Relaxed structures: FrAuSe

The amount of Hg in FrAuSe was varied, by putting it in place of one Au atom in cells of 24 and 12 atoms. In each cell the atoms and the lattice relaxed.

FrAuSe (Cmcm), relaxed in r2SCAN:
{"group": "Cmcm", "cell": {"a": 7.407, "b": 8.82, "c": 7.108}, "sites": [["Au", "4a", 0, 0, 0], ["Fr", "4c", 0, 0.3678, 0.75], ["Se", "4c", 0, 0.1891, 0.25]]}

FrAuSe (Cmcm), relaxed in PBEsol:
{"group": "Cmcm", "cell": {"a": 7.291, "b": 8.688, "c": 6.985}, "sites": [["Au", "4a", 0, 0, 0], ["Fr", "4c", 0, 0.3663, 0.75], ["Se", "4c", 0, 0.1932, 0.25]]}

FrAuSe (Cmcm), relaxed in HSE06:
{"group": "Cmcm", "cell": {"a": 7.475, "b": 8.874, "c": 7.261}, "sites": [["Au", "4a", 0, 0, 0], ["Fr", "4c", 0, 0.3656, 0.75], ["Se", "4c", 0, 0.1828, 0.25]]}

Hg substituting for Au in FrAuSe (Cmcm), 12.5% Hg, spin-polarized, relaxed in r2SCAN:
{"group": "C2/m", "cell": {"a": 14.259, "b": 14.797, "c": 11.319, "beta": 128.08}, "sites": [["Au", "2a", 0, 0, 0], ["Au", "4f", 0.25, 0.25, 0.5], ["Au", "4h", 0, 0.2538, 0.5], ["Au", "4i", 0.2408, 0, 0.9905], ["Fr", "4i", 0.0592, 0.5, 0.372], ["Fr", "4i", 0.0656, 0, 0.3714], ["Fr", "8j", 0.1947, 0.2504, 0.1356], ["Hg", "2b", 0, 0.5, 0], ["Se", "4i", 0.2174, 0, 0.1861], ["Se", "4i", 0.2487, 0.5, 0.2156], ["Se", "8j", 0.0335, 0.2524, 0.3128]]}

Hg substituting for Au in FrAuSe (Cmcm), 12.5% Hg, spin-polarized, relaxed in PBEsol:
{"group": "C2/m", "cell": {"a": 14.036, "b": 14.551, "c": 11.137, "beta": 128.13}, "sites": [["Au", "2a", 0, 0, 0], ["Au", "4f", 0.25, 0.25, 0.5], ["Au", "4h", 0, 0.2536, 0.5], ["Au", "4i", 0.2415, 0, 0.9921], ["Fr", "4i", 0.0587, 0.5, 0.3711], ["Fr", "4i", 0.0639, 0, 0.37], ["Fr", "8j", 0.1956, 0.2502, 0.1374], ["Hg", "2b", 0, 0.5, 0], ["Se", "4i", 0.2194, 0, 0.191], ["Se", "4i", 0.249, 0.5, 0.2172], ["Se", "8j", 0.0313, 0.2522, 0.3087]]}

Hg substituting for Au in FrAuSe (Cmcm), 12.5% Hg, spin-polarized, relaxed in HSE06:
{"group": "C2/m", "cell": {"a": 14.587, "b": 14.921, "c": 11.493, "beta": 128.47}, "sites": [["Au", "2a", 0, 0, 0], ["Au", "4f", 0.25, 0.25, 0.5], ["Au", "4h", 0, 0.2544, 0.5], ["Au", "4i", 0.2396, 0, 0.9911], ["Fr", "4i", 0.0578, 0.5, 0.3703], ["Fr", "4i", 0.0628, 0, 0.3696], ["Fr", "8j", 0.197, 0.25, 0.1403], ["Hg", "2b", 0, 0.5, 0], ["Se", "4i", 0.2137, 0, 0.1808], ["Se", "4i", 0.2449, 0.5, 0.2073], ["Se", "8j", 0.0368, 0.2532, 0.3201]]}

Hg substituting for Au in FrAuSe (Cmcm), 25% Hg, relaxed in r2SCAN:
12
Lattice="7.3511 0 0 0 -8.7956 0.1116 -3.6755 -4.3021 -7.3177" pbc="T T T"
Au 0 -8.693 -7.099
Se 3.676 -11.365 -5.68
Fr 3.676 -7.612 -5.524
Fr 0 -11.968 -5.357
Se 0 -7.029 -5.315
Au 0 -8.748 -3.575
Hg 3.676 -4.35 -3.631
Se 0 -1.671 -1.947
Fr 0 -5.528 -1.793
Fr 3.676 -1.088 -1.738
Se 3.676 -6.131 -1.47
Au 0 -8.802 -0.052

Hg substituting for Au in FrAuSe (Cmcm), 25% Hg, relaxed in PBEsol:
12
Lattice="7.2102 0 0 0 -8.5641 0.0321 -3.6051 -4.2562 -7.4153" pbc="T T T"
Au 0 -8.443 -7.17
Se 3.605 -11.219 -5.903
Fr 3.605 -7.502 -5.715
Fr 0 -11.666 -5.494
Se 0 -6.812 -5.375
Au 0 -8.551 -3.684
Hg 3.605 -4.269 -3.7
Se 0 -1.726 -2.024
Fr 0 -5.436 -1.873
Fr 3.605 -1.036 -1.685
Se 3.605 -5.883 -1.464
Au 0 -8.659 -0.197

Hg substituting for Au in FrAuSe (Cmcm), 25% Hg, relaxed in HSE06:
12
Lattice="7.3778 0 0 0 -8.7177 -0.034 -3.6889 -4.3915 -7.8215" pbc="T T T"
Au 0 -8.603 -7.564
Se 3.689 -11.639 -6.329
Fr 3.689 -7.742 -6.11
Fr 0 -11.908 -5.868
Se 0 -7.042 -5.689
Au 0 -8.734 -3.936
Hg 3.689 -4.375 -3.919
Se 0 -1.709 -2.149
Fr 0 -5.56 -2.004
Fr 3.689 -1.009 -1.729
Se 3.689 -5.829 -1.543
Au 0 -8.865 -0.308
